Relaxed structures: amorphous SiO2/HfO2 with an oxide layer of 50% Tc and 50% Ti

Each slab has the added oxide between SiO2 below and HfO2 above. Learned potentials melted, quenched and relaxed it. DFT then relaxed only its middle, for up to 12 steps.

A slab (Hf24O118Si24Tc4Ti4), relaxed in r2SCAN:
174
Lattice="10.5 0 0 0 10.5 0 0 0 31" pbc="T T F"
O 3.533 9.895 5.404
O 1.272 0.677 5.493
O 3.287 2.171 5.46
O 9.991 2.781 5.847
O 3.229 7.18 5.754
Si 2.821 0.724 6.007
O 2.45 4.68 5.971
O 5.011 3.895 6.148
O 9.232 0.253 6.196
Si 0.002 1.269 6.254
O 7.404 2.807 6.304
Si 3.462 3.5 6.367
Si 3.416 8.642 6.435
Si 2.376 6.126 6.665
Si 8.826 3.444 6.775
O 0.836 6.633 6.827
O 8.62 5.064 6.874
Si 6.089 3.212 7.151
O 1.993 8.897 7.231
O 7.237 9.408 7.322
O 4.726 8.61 7.368
Si 8.752 9.887 7.496
O 3.221 0.674 7.614
O 6.768 6.92 7.568
O 9.786 8.64 7.668
O 0.48 1.343 7.814
Si 0.744 7.982 7.757
O 5.498 1.942 7.974
O 3.233 3.182 7.966
Si 7.53 5.58 7.99
Si 6.188 8.374 7.986
O 6.457 4.384 8.203
O 3.021 6.167 8.18
O 9.069 2.975 8.317
Si 3.953 1.817 8.515
O 8.807 0.345 8.815
Si 9.789 1.639 8.874
O 1.124 7.522 9.293
O 7.973 5.755 9.595
Si 2.655 6.993 9.55
O 6.12 8.45 9.593
O 3.515 8.358 9.807
O 3.876 1.662 10.079
O 10.318 1.813 10.365
Si 4.887 8.638 10.635
O 3.037 6.032 10.805
O 5.606 5.288 10.919
Si 7.242 5.3 10.989
O 5.047 10.108 11.223
O 7.672 3.8 11.442
Si 4.515 1.094 11.453
O 9.978 9.894 11.459
Si 9.897 1.02 11.705
Si 4.411 6.054 11.71
O 5.77 1.998 11.914
O 4.902 7.594 11.863
O 0.002 7.061 11.958
O 8.393 1.388 12.121
O 7.701 6.398 12.19
Si 7.254 2.527 12.344
O 3.249 1.009 12.436
Tc 0.123 8.592 12.613
O 0.532 1.375 12.776
O 1.742 8.918 12.967
O 2.292 3.29 13.201
O 4.085 5.426 13.167
Si 2.037 1.672 13.264
O 6.899 5.942 13.343
O 7.224 2.868 13.925
O 9.73 8.686 14.028
Ti 3.553 4.048 14.196
O 4.736 2.783 14.568
O 2.131 1.168 14.767
Si 7.039 6.675 14.848
O 6.578 8.215 14.953
Si 6.241 2.313 15.099
O 6.438 0.731 15.234
O 8.563 6.492 15.428
O 6.083 5.746 15.785
O 1.486 8.515 15.812
O 2.612 4.086 15.873
O 4.206 9.746 15.907
Ti 5.975 9.62 16.003
Hf 2.352 10.398 16.209
O 6.408 3.018 16.533
O 0.262 2.992 16.804
O 3.017 6.584 16.801
O 0.472 0.19 16.875
O 0.16 6.543 17.041
Si 9.003 6.734 16.972
Tc 1.833 3.352 17.293
Tc 1.731 7.514 17.263
O 2.736 1.828 17.468
Hf 6.304 4.715 17.466
O 8.669 8.189 17.507
O 8.21 5.543 17.845
O 6.415 9.479 17.754
O 2.565 9.104 17.929
O 1.845 4.789 18.246
Hf 10.45 1.062 18.432
O 8.572 1.725 18.412
O 4.669 5.147 18.411
Hf 7.762 8.954 19.135
O 1.681 7.244 19.216
O 1.127 2.67 19.285
O 6.742 3.713 19.493
O 9.565 10.091 19.533
O 6.862 7.132 19.582
Hf 3.181 5.548 19.72
O 1.571 0.266 19.754
O 9.423 7.104 19.796
O 4.146 0.297 19.906
O 6.889 0.432 19.874
O 9.22 3.761 19.925
O 4.121 7.378 19.852
Ti 7.973 2.249 20
O 3.637 3.461 20.016
Hf 2.929 9.03 19.984
Hf 8.182 5.539 20.067
Ti 2.762 1.806 20.329
O 1.436 5.276 20.941
Tc 5.595 0.238 21.199
Hf 0.288 3.606 21.168
Hf 5.405 3.691 21.168
Hf 0.276 7.088 21.18
Hf 5.622 7.24 21.199
O 6.654 9.06 21.174
Hf 0.127 10.398 21.279
O 9.447 1.755 21.428
O 6.682 5.405 21.449
O 1.516 8.77 21.365
O 6.625 2.024 21.488
O 4.186 5.457 21.577
O 4.228 1.812 21.715
O 1.589 1.996 21.67
O 9.502 5.429 21.737
O 4.26 9.114 21.671
O 9.51 8.828 21.782
O 0.118 0.153 23.333
O 5.366 0.163 23.319
O 0.12 3.655 23.336
O 5.367 3.66 23.32
O 0.119 7.157 23.336
O 5.368 7.162 23.316
O 2.839 0.157 23.515
O 8.091 0.166 23.526
O 2.842 3.66 23.518
O 8.093 3.663 23.524
O 2.839 7.16 23.513
O 8.095 7.165 23.525
Hf 3.959 1.909 23.8
Hf 9.21 1.913 23.82
Hf 3.958 5.412 23.8
Hf 9.21 5.413 23.82
Hf 3.958 8.91 23.798
Hf 9.21 8.915 23.819
Hf 1.377 0.156 24.913
Hf 6.618 0.165 24.908
Hf 1.379 3.657 24.915
Hf 6.62 3.664 24.907
Hf 1.378 7.158 24.915
Hf 6.62 7.165 24.905
O 0.087 1.907 25.289
O 2.529 1.906 25.332
O 5.328 1.916 25.276
O 7.77 1.916 25.342
O 0.082 5.405 25.293
O 2.525 5.411 25.332
O 5.327 5.417 25.274
O 7.767 5.415 25.337
O 0.082 8.913 25.292
O 2.526 8.905 25.332
O 5.327 8.914 25.272
O 7.767 8.916 25.338

A slab (Hf24O118Si24Tc4Ti4), relaxed in r2SCAN:
174
Lattice="10.5 0 0 0 10.5 0 0 0 30" pbc="T T F"
O 6.418 1.572 5.012
O 6.151 4.342 5.038
O 4.098 6.416 5.013
O 1.29 6.825 5.058
O 8.534 3.008 5.185
O 9.166 7.465 5.158
O 7.341 9.453 5.319
O 0.769 2.7 5.584
Si 6.956 3.012 5.582
O 10.021 4.987 5.647
Si 5.498 5.743 5.646
O 6.619 6.899 5.589
O 4.811 10.078 5.577
Si 6.309 0.128 5.772
Si 10.364 6.546 5.788
Si 2.75 7.057 5.752
Si 7.791 7.989 5.872
O 2.642 0.963 6.042
Si 9.867 3.431 5.993
O 2.774 8.665 5.983
Si 3.431 10.082 6.406
Si 2.055 2.389 6.54
O 3.116 3.634 6.561
O 2.64 6.227 7.146
O 6.863 2.955 7.215
O 5.06 5.32 7.152
O 6.517 0.387 7.357
O 10.346 6.828 7.399
Si 3.524 4.917 7.505
O 8.091 8.083 7.48
O 9.66 3.035 7.567
O 3.594 10.123 8.012
O 1.585 2.335 8.099
Si 6.589 1.735 8.242
Si 9.029 7.041 8.319
O 8.13 5.674 8.493
Si 0.16 2.63 8.784
O 5.184 1.738 9.04
O 3.35 4.369 8.972
O 7.725 1.844 9.358
Si 3.138 9.534 9.441
O 10.197 1.241 9.501
O 1.515 9.255 9.52
O 5.893 4.39 9.732
O 9.799 7.603 9.693
O 3.77 8.046 9.731
O 0.096 3.801 9.93
Si 7.178 5.382 9.867
Si 4.341 4.251 10.233
Si 8.848 1.342 10.393
Si 0.657 8.186 10.402
O 3.615 0.185 10.505
Si 4.689 1.42 10.555
O 6.537 6.688 10.582
O 8.239 4.743 10.869
O 4.076 2.858 11.022
O 1.756 7.141 11.048
Si 3.398 7.059 11.004
O 3.822 5.504 11.085
O 8.35 10.497 11.075
Si 9.586 3.943 11.226
O 6.218 9.099 11.176
O 5.917 1.095 11.571
O 9.116 2.424 11.569
O 0.129 8.99 11.748
Si 6.014 7.635 11.813
Si 6.93 10.354 11.869
O 4.405 7.59 12.167
O 10.18 4.696 12.506
O 6.88 7.422 13.153
O 1.571 0.359 13.28
Tc 0.664 9.459 13.431
O 7.297 10.066 13.401
O 9.527 7.295 13.882
O 4.897 2.549 14.048
Ti 9.678 5.51 14.081
Ti 8.037 8.502 14.133
O 1.66 8.336 14.161
O 9.778 9.846 14.372
O 8.145 5.033 14.918
O 2.267 2.781 15.097
O 0.436 4.785 15.192
Tc 3.943 2.177 15.355
O 3.879 0.449 15.606
O 7.641 8.557 15.831
Si 1.607 4.077 16.002
O 6.867 1.301 16.141
O 2.886 5.047 16.122
O 9.101 2.757 16.386
O 3.638 7.954 16.632
O 4.561 2.896 16.731
Ti 7.726 5.159 16.698
O 6.332 6.25 16.961
O 9.082 0.186 17.242
Tc 8.113 1.652 17.199
O 1.028 6.974 17.184
Hf 3.642 9.745 17.338
O 1.218 3.457 17.424
O 8.814 6.413 17.442
Hf 3.023 6.362 17.533
O 1.669 10.082 17.476
O 7.181 3.619 17.724
Hf 7.254 7.911 17.657
O 5.704 9.421 17.686
Ti 0.079 6.848 18.603
O 9.273 8.553 18.707
O 4.103 0.819 18.831
Hf 0.24 10.3 18.75
O 7.059 1.308 18.884
O 9.553 1.858 18.936
O 4.287 5.207 18.862
O 9.973 5.007 19.17
O 1.857 5.9 19.213
O 3.534 8.536 19.248
Hf 0.567 3.23 19.294
Hf 5.954 4.068 19.312
O 1.431 1.298 19.546
O 1.006 8.425 19.607
Hf 5.837 10.26 19.569
O 6.995 5.651 19.711
O 6.829 8.402 19.656
Hf 3.19 1.534 20.533
Hf 8.382 1.638 20.624
O 2.099 3.455 20.566
Hf 3.158 5.211 20.594
O 7.302 3.342 20.677
Hf 8.62 5.036 20.656
Hf 8.527 8.757 20.656
Tc 2.605 8.352 20.771
O 4.573 3.396 20.85
O 9.813 10.38 20.858
O 9.401 6.915 21.049
O 7.306 10.459 21.006
O 9.82 3.293 21.107
O 4.199 7.023 21.105
O 2.181 10.008 21.098
O 4.633 0.096 21.156
O 1.798 6.952 21.453
O 3.335 1.645 22.737
O 8.585 1.645 22.74
O 3.335 5.147 22.737
O 8.585 5.146 22.739
O 3.336 8.645 22.737
O 8.585 8.643 22.739
O 0.612 1.642 22.939
O 5.864 1.644 22.935
O 0.613 5.141 22.938
O 5.864 5.143 22.934
O 0.613 8.642 22.936
O 5.863 8.644 22.934
Hf 4.752 3.395 23.22
Hf 10.001 3.391 23.225
Hf 4.751 6.894 23.22
Hf 10.001 6.891 23.225
Hf 4.752 10.395 23.221
Hf 10.002 10.39 23.224
Hf 2.088 1.641 24.324
Hf 7.337 1.643 24.325
Hf 2.088 5.141 24.325
Hf 7.338 5.143 24.325
Hf 2.09 8.64 24.323
Hf 7.337 8.643 24.324
O 3.384 3.393 24.693
O 6.192 3.395 24.748
O 8.633 3.395 24.698
O 0.945 6.891 24.749
O 3.385 6.894 24.696
O 6.193 6.894 24.746
O 8.634 6.894 24.699
O 0.943 10.39 24.75
O 3.385 10.393 24.694
O 6.192 10.394 24.746
O 8.634 10.392 24.697
O 0.943 3.392 24.752

A slab (Hf24O118Si24Tc4Ti4), relaxed in r2SCAN:
174
Lattice="10.5 0 0 0 10.5 0 0 0 31" pbc="T T F"
O 5.259 4.156 5.448
O 2.559 4.74 5.378
O 4.433 6.752 5.392
O 10.474 4.151 5.715
Si 4.066 5.213 5.826
O 2.59 8.597 5.825
O 5.955 1.586 5.933
O 5.133 9.379 5.888
O 7.864 3.404 6.126
O 10.284 9.016 6.103
Si 4.122 8.143 6.231
Si 6.244 3.152 6.312
Si 1.242 4.993 6.33
O 0.971 6.608 6.361
O 7.634 10.082 6.389
Si 6.064 0.06 6.546
Si 1.165 8.214 6.532
Si 9.262 3.897 6.79
Si 8.955 9.348 7.028
O 3.843 5.244 7.425
O 9.126 5.378 7.432
O 8.441 7.936 7.602
O 4.256 7.725 7.829
O 5.896 3.523 7.858
O 1.379 4.453 7.881
O 5.434 0.229 8.046
O 9.848 2.943 8.005
O 1.408 8.662 8.065
O 6.817 6.023 8.206
O 9.446 10.3 8.242
Si 8.358 6.497 8.282
Si 3.867 6.323 8.619
Si 6.134 4.733 8.919
Si 0.545 3.571 8.979
O 2.529 6.572 9.4
Si 4.884 0.356 9.53
Si 1.689 7.95 9.495
O 3.301 0.767 9.644
O 4.878 5.506 9.632
O 1.497 2.599 9.784
O 8.548 6.405 9.848
Si 9.457 0.098 9.867
O 7.052 3.841 9.96
O 0.314 7.414 10.04
O 8.49 1.416 10.095
O 10.497 4.719 10.138
O 5.048 9.337 10.12
O 0.541 0.321 10.221
O 5.815 1.452 10.265
Si 1.916 1.178 10.433
Si 7.179 2.305 10.53
Si 9.929 6.195 10.629
O 2.491 8.829 10.596
O 8.959 9.396 10.881
Si 3.995 8.831 11.232
O 3.125 4.652 11.659
O 4.337 7.344 11.792
O 2.279 1.252 12.021
O 7.238 2.543 12.126
O 9.494 6.913 12.055
Si 8.936 8.46 12.242
O 4.124 9.937 12.368
Tc 3.978 5.712 12.622
O 7.412 8.468 12.89
Si 3.458 0.756 13.036
O 9.583 4.343 13.101
O 5.408 4.981 13.115
O 4.564 1.929 13.257
O 9.868 9.146 13.405
Ti 6.368 2.083 13.604
O 6.888 0.395 13.761
O 3.034 6.013 13.98
Si 6.88 9.32 14.199
O 3.007 0.157 14.473
O 10 2.113 14.649
Tc 9.193 3.599 14.571
O 7.39 3.283 14.696
O 5.413 8.963 14.795
Si 9.675 9.053 15.023
O 8.071 9.2 15.331
O 10.192 7.604 15.572
Ti 3.766 9.5 15.673
O 5.825 1.709 15.834
O 0.09 10.131 15.832
O 9.692 4.562 15.856
O 2.739 8.045 15.88
Ti 1.122 7.514 16.679
O 4.442 4.602 16.868
O 2.883 10.434 17.047
O 5.489 9.993 17.204
Ti 1.119 10.497 17.315
Tc 5.916 1.414 17.479
O 6.799 5.588 17.568
O 1.035 6.252 17.899
O 4.402 1.946 18.089
O 7.033 2.646 18.075
Tc 5.239 5.383 18.093
O 0.846 8.74 18.102
O 0.703 1.473 18.206
O 4.44 6.948 18.272
Si 6.458 9.376 18.411
O 7.293 0.318 18.452
O 7.485 8.173 18.472
O 5.171 4.191 19.478
Hf 0.819 7.156 19.688
O 5.426 9.225 19.681
O 9.537 3.277 19.891
O 2.336 3.396 19.939
O 9.473 6.014 19.88
O 9.435 0.762 20.041
Hf 7.893 2.061 20.016
O 2.573 0.88 20.065
Hf 0.722 2.069 20.115
O 2.598 6.104 20.056
O 5.892 1.417 20.243
O 6.038 6.485 20.215
Hf 4.038 2.304 20.266
Hf 7.991 7.347 20.259
Hf 4.115 7.498 20.418
O 2.246 8.528 20.429
O 9.853 8.419 20.578
O 7.496 3.664 21.271
Hf 9.492 4.695 21.439
O 7.514 8.959 21.433
Hf 2.358 4.742 21.523
Hf 5.919 4.915 21.53
Hf 5.897 10.251 21.504
Hf 9.32 10.046 21.566
Hf 2.587 10.107 21.571
O 4.234 3.67 21.749
O 0.665 3.518 21.788
O 0.71 0.584 21.909
O 0.691 6.102 21.87
O 4.318 8.939 21.859
O 7.723 0.937 21.96
O 4.162 0.972 22.009
O 7.802 6.113 21.999
O 4.2 6.207 22.017
O 2.453 4.988 23.647
O 5.954 4.989 23.648
O 9.455 4.988 23.646
O 2.454 10.237 23.649
O 5.953 10.238 23.649
O 9.456 10.237 23.649
O 2.454 2.263 23.841
O 5.954 2.263 23.843
O 9.452 2.264 23.841
O 2.453 7.515 23.839
O 5.954 7.515 23.842
O 9.454 7.514 23.841
Hf 0.702 1.148 24.131
Hf 4.203 1.148 24.132
Hf 7.703 1.149 24.132
Hf 0.703 6.399 24.129
Hf 4.203 6.399 24.13
Hf 7.703 6.399 24.13
Hf 2.454 3.734 25.23
Hf 5.954 3.735 25.231
Hf 9.454 3.735 25.23
Hf 2.454 8.984 25.231
Hf 5.955 8.985 25.232
Hf 9.455 8.984 25.232
O 0.703 5.029 25.604
O 4.203 5.029 25.604
O 7.705 5.028 25.604
O 0.705 10.279 25.606
O 4.204 10.278 25.607
O 7.703 10.277 25.606
O 0.703 2.587 25.654
O 4.204 2.587 25.657
O 7.703 2.587 25.659
O 0.704 7.836 25.655
O 4.203 7.837 25.656
O 7.704 7.836 25.658

A slab (Hf24O118Si24Tc4Ti4), relaxed in r2SCAN:
174
Lattice="10.5 0 0 0 10.5 0 0 0 31" pbc="T T F"
O 8.712 0.802 5.467
O 3.571 0.845 5.635
O 0.924 1.578 5.582
O 3.072 6.178 5.623
O 9.361 3.34 5.71
O 2.744 3.464 5.723
O 8.337 8.736 5.909
O 6.132 10.405 5.866
Si 9.87 1.815 6.047
O 0.664 5.128 6.031
O 8.807 6.131 6.119
O 4.128 8.732 6.093
Si 2.43 1.911 6.151
Si 7.721 10.218 6.211
Si 2.249 4.91 6.272
Si 4.583 10.281 6.392
Si 9.651 4.77 6.453
Si 3.612 7.319 6.679
Si 8.448 7.494 6.949
O 4.711 6.505 7.558
O 7.008 7.413 7.643
O 9.931 1.533 7.651
O 2.352 7.602 7.689
O 2.51 1.845 7.779
O 7.852 10.403 7.823
O 2.392 4.998 7.896
O 4.439 0.126 7.995
O 9.295 4.494 8.026
O 9.434 7.773 8.227
O 7.606 2.42 8.319
O 6.715 4.896 8.408
Si 6.062 6.389 8.418
Si 8.604 1.15 8.504
Si 2.115 6.365 8.728
Si 3.667 1.329 8.797
Si 7.96 3.932 8.778
O 4.771 2.489 9.173
O 0.643 6.187 9.289
Si 10.179 7.414 9.581
O 5.695 6.943 9.878
O 0.55 8.713 9.946
O 8.831 0.643 10.008
O 3.079 6.46 10.001
O 3.171 0.822 10.238
O 8.173 4.146 10.434
O 0.957 0.679 10.605
Si 4.375 3.209 10.62
Si 4.485 6.318 10.745
O 2.768 3.387 10.812
O 4.897 4.741 10.905
O 9.328 6.943 10.851
O 7.673 8.882 11.215
Si 0.789 9.694 11.183
Si 8.469 10.308 11.348
Ti 1.909 1.96 11.548
O 4.949 2.124 11.71
Si 7.762 4.684 11.942
O 7.178 6.23 11.945
Si 8.209 7.494 11.873
O 4.25 7.325 12.02
O 2.033 9.047 12.039
O 9.909 9.896 12.046
O 7.485 0.756 12.167
O 4.554 9.956 12.369
O 0.501 2.539 12.502
Si 3.549 8.716 12.475
O 6.754 3.623 12.603
Si 4.42 1.036 12.806
O 2.842 1.315 13.022
O 8.837 4.783 13.196
O 8.839 7.815 13.322
Ti 7.014 1.996 13.365
O 5.418 1.308 14.062
O 3.436 8.403 14.143
O 8.567 2.019 14.237
O 3.852 5.599 14.337
Hf 10.487 2.437 14.384
Si 8.681 4.814 14.85
Si 9.205 7.682 14.885
O 2.102 3.126 15.041
O 10.142 4.2 15.219
Tc 3.993 7.037 15.161
O 0.298 7.431 15.229
O 8.458 6.331 15.379
O 5.579 7.233 15.61
O 0.228 0.973 15.69
O 7.5 3.995 15.671
O 8.784 9.003 15.714
Tc 2.84 2.982 16.583
O 4.219 3.949 16.644
O 2.966 7.044 16.582
O 7.915 1.137 16.897
O 3.254 1.386 16.862
Ti 1.055 7.491 16.889
Hf 9.668 10.342 16.861
Hf 7.539 3.032 17.407
O 9.544 3.613 17.462
O 0.643 9.097 17.454
O 1.674 3.547 17.847
O 0.378 6.327 18.03
O 5.654 9.521 18.041
O 5.896 2.023 18.233
Ti 6.889 0.257 18.325
O 0.13 1.319 18.368
Tc 0.052 2.968 18.773
O 8.597 10.094 18.8
O 6.827 4.571 18.857
O 5.038 6.445 18.999
O 8.499 2.355 19.378
O 3.105 7.824 19.43
O 8.376 7.194 19.547
O 3.635 0.505 19.721
O 4.098 3.913 19.689
Hf 4.527 9.121 19.677
O 9.83 4.275 19.893
Tc 5.499 5.13 19.916
Hf 10.141 6.404 19.885
Hf 5.127 1.921 20.101
O 6.505 0.489 20.202
O 1.382 2.668 20.34
Hf 8.992 0.431 20.64
O 0.563 7.927 20.692
O 0.424 0.225 20.794
O 1.334 5.523 20.907
O 5.83 8.369 20.88
O 6.247 3.284 20.999
Hf 8.172 3.815 21.137
Hf 2.256 0.602 21.232
Hf 2.577 4.053 21.241
Hf 2.336 7.369 21.199
O 6.37 5.784 21.258
Hf 7.584 7.645 21.256
O 3.792 5.715 21.607
O 3.261 9.288 21.634
O 3.628 2.197 21.711
O 8.895 5.763 21.694
O 8.691 9.261 21.695
O 9.032 2.191 21.792
O 2.44 0.486 23.37
O 7.693 0.48 23.369
O 2.441 3.973 23.361
O 7.696 3.991 23.36
O 2.447 7.462 23.367
O 7.699 7.491 23.359
O 4.97 3.982 23.548
O 4.965 0.483 23.564
O 10.219 0.482 23.575
O 10.218 3.984 23.562
O 4.972 7.479 23.55
O 10.226 7.485 23.559
Hf 3.85 5.729 23.845
Hf 9.106 5.737 23.846
Hf 3.857 9.228 23.848
Hf 3.849 2.234 23.851
Hf 9.106 2.234 23.853
Hf 9.106 9.232 23.858
Hf 6.437 0.484 24.949
Hf 1.19 3.98 24.95
Hf 6.434 3.986 24.941
Hf 6.44 7.482 24.941
Hf 1.191 0.48 24.958
Hf 1.189 7.476 24.952
O 2.48 2.233 25.327
O 7.726 2.241 25.315
O 2.479 5.72 25.321
O 7.726 5.741 25.312
O 2.481 9.224 25.315
O 7.729 9.233 25.324
O 0.039 2.235 25.383
O 5.287 2.239 25.374
O 0.036 5.735 25.379
O 5.285 5.733 25.37
O 0.041 9.227 25.388
O 5.29 9.23 25.372

A slab (Hf24O118Si24Tc4Ti4), relaxed in r2SCAN:
174
Lattice="10.5 0 0 0 10.5 0 0 0 31" pbc="T T F"
O 4.519 5.859 5.407
O 6.736 7.377 5.546
O 4.384 8.617 5.508
O 4.951 3.143 5.741
O 5.227 0.574 5.943
O 8.844 5.83 5.884
Si 5.155 7.275 5.93
O 8.979 3.137 6.083
O 2.621 10.382 6.196
O 0.638 4.596 6.34
Si 4.517 4.554 6.398
Si 4.161 9.939 6.415
Si 8.043 7.101 6.481
O 9.036 8.365 6.543
O 8.569 0.456 6.589
Si 9.541 4.578 6.6
O 1.422 2.11 6.651
Si 5.426 1.963 6.758
Si 8.461 1.982 7.105
O 3.075 4.313 7.091
Si 1.598 0.597 7.231
Si 1.624 3.633 7.205
O 6.899 2.22 7.324
Si 9.264 9.726 7.379
O 0.322 10.137 7.424
O 5.689 4.797 7.505
O 5.017 7.252 7.556
O 7.51 6.721 7.978
O 4.508 1.939 8.112
O 4.37 9.854 8.055
O 9.303 4.631 8.233
Si 6.006 6.187 8.277
O 9.339 2.092 8.486
O 2.257 0.732 8.71
O 1.1 3.578 8.758
O 8.564 9.489 8.847
Si 3.866 0.668 8.896
Si 10.008 3.449 9.118
O 10.07 7.506 9.622
O 5.855 6.035 9.89
O 4.194 0.65 10.451
Tc 9.098 8.526 10.505
O 9.677 3.623 10.652
O 7.328 8.001 10.671
O 9.87 10.202 10.985
Si 6.301 6.835 11.239
O 1.703 0.704 11.489
Si 3.279 0.93 11.75
O 4.986 7.554 11.862
O 9.485 8.017 12.07
Si 0.257 0.419 12.154
O 3.444 2.486 12.159
Si 10.068 3.379 12.189
O 7.073 5.916 12.345
O 1.111 3.835 12.37
O 9.986 1.799 12.526
O 3.815 10.338 12.819
Si 2.567 3.56 12.973
Ti 3.889 8.504 12.983
O 9.048 4.246 13.062
O 6.266 1.952 13.261
O 3.357 4.977 13.293
O 7.091 9.851 13.25
O 2.15 8.089 13.424
O 0.508 10.15 13.549
Si 7.979 5.342 13.588
Tc 6.885 0.716 14.21
O 8.793 6.543 14.296
Si 1.24 9.009 14.447
O 4.737 8.524 14.541
O 2.549 3.156 14.581
O 7.106 4.611 14.728
O 8.36 1.19 14.86
Si 3.298 4.594 14.904
O 10.497 8.3 15.222
Si 9.102 7.519 15.536
O 2.367 9.611 15.506
O 4.707 4.46 15.594
O 5.766 0.418 15.692
O 2.317 5.567 15.744
Ti 4.194 9.61 15.882
O 7.788 8.317 16.03
Si 6.244 4.498 16.099
O 0.658 2.619 16.864
O 6.494 3.07 16.851
O 9.413 6.647 16.929
O 6.487 5.822 17.02
O 4.749 8.491 17.078
Si 2.242 5.795 17.338
O 8.794 1.552 17.536
O 1.595 7.274 17.625
Hf 6.602 7.712 17.602
Hf 6.505 1.225 17.658
O 0.766 0.138 17.841
O 3.701 5.365 17.91
Tc 10.439 1.641 17.996
O 1.008 4.975 18.095
O 4.795 0.461 18.161
O 7.386 9.937 18.199
Ti 10.488 6.719 18.323
O 8.36 4.063 18.928
O 5.759 4.217 19.342
O 7.656 7.571 19.363
O 5.233 7.813 19.352
O 0.039 2.652 19.555
Ti 3.97 4.88 19.645
O 10.216 8.249 19.619
O 2.639 0.61 19.709
O 6.753 1.956 19.743
Hf 4.394 9.7 19.699
O 9.806 0.315 19.812
O 9.931 5.715 19.927
O 2.428 5.917 19.924
O 2.87 3.429 19.992
O 2.731 8.548 19.954
Hf 8.223 9.491 19.951
Hf 1.168 9.812 20.117
Tc 7.269 3.908 20.16
Hf 1.036 4.482 20.302
O 6.314 9.721 20.643
O 7.291 5.443 21.024
O 4.619 5.89 21.103
Hf 6.21 7.361 21.058
O 4.377 0.388 21.428
Hf 9.88 1.604 21.437
Hf 2.931 1.838 21.352
Hf 2.871 7.133 21.434
Hf 10.003 7.086 21.419
Hf 6.245 1.146 21.587
O 8.132 3.076 21.643
O 8.21 0.449 21.703
O 1.084 0.562 21.703
O 8.197 8.132 21.782
O 1.043 8.404 21.828
O 4.74 2.816 21.871
O 0.997 3.098 21.864
O 1.054 5.82 21.886
O 4.542 8.293 21.9
O 2.853 1.895 23.532
O 6.346 1.893 23.534
O 9.84 1.893 23.534
O 6.343 7.147 23.512
O 9.842 7.148 23.508
O 2.85 7.151 23.508
O 2.85 4.422 23.718
O 6.345 4.42 23.728
O 9.846 4.419 23.723
O 2.852 9.678 23.706
O 6.355 9.676 23.709
O 9.85 9.677 23.707
Hf 1.098 3.307 24.015
Hf 4.597 3.304 24.02
Hf 8.095 3.306 24.021
Hf 1.101 8.562 23.986
Hf 4.602 8.559 23.988
Hf 8.1 8.558 23.99
Hf 2.853 0.638 25.11
Hf 6.353 0.638 25.113
Hf 9.85 0.637 25.112
Hf 2.849 5.9 25.096
Hf 6.346 5.9 25.104
Hf 9.847 5.9 25.099
O 1.099 1.933 25.485
O 4.599 1.932 25.494
O 8.095 1.934 25.495
O 4.594 4.749 25.54
O 1.1 4.752 25.533
O 8.098 4.752 25.538
O 1.097 7.192 25.458
O 4.595 7.191 25.465
O 8.095 7.192 25.466
O 1.102 9.989 25.524
O 4.603 9.988 25.524
O 8.104 9.989 25.529
